Hexagonal Sc2Pb2CP2 from first principles

Sc2Pb2CP2 was built from Sc2Cd2CP2 (P-6m2; itself a randomly generated crystal) by replacing Cd by Pb.

Quantum ESPRESSO relaxed the cell in PBE, with GBRV 1.5 ultrasoft PBE pseudopotentials, cutoffs of 45 Ry for the orbitals and 360 Ry for the density, and Gaussian smearing of 0.1 eV. A copy was also relaxed with the machine-learned potential PET-OMAD-S.

Computing times, on virtual CPUs of a shared server
Method | k-points | One run
PBE (Quantum ESPRESSO) | 11×11×4 | 2.4 min on 4 CPUs
PET-OMAD-S | n/a | under 1 s on 1 CPU
One run is the wall time to compute the 7-atom cell from scratch, at fixed geometry with those k-points, plus any analysis of its bands, orbitals and charges, which differs between methods.

The density of states is a broadened average over interpolated bands, and can be 20% or more from the value at the Fermi level itself. The formation energy's elemental references include diamond-cubic C and orthorhombic P.

Method | Formation energy (eV/atom) | Volume per atom (Å³) | Bulk modulus (GPa) | Density of states at E_F (states/eV per atom)
PBE | −0.147 | 22.57 | n/a | 0.36
PET-OMAD-S | −0.137 | 21.62 | 55 | n/a

It has no band gap in PBE.

At 0 K, PET-OMAD-S finds no imaginary vibration in a supercell of 28 atoms.

The crystal is hexagonal (P-6m2). Its primitive cell in fractional coordinates:
a, b, c = 3.95, 3.95, 11.697 Å; α, β, γ = 90°, 90°, 120°
C 0.6667 0.3333 0
P 0.3333 0.6667 0.602
P 0.3333 0.6667 0.398
Sc 0.6667 0.3333 0.5
Sc 0.3333 0.6667 0
Pb 0.6667 0.3333 0.2129
Pb 0.6667 0.3333 0.7871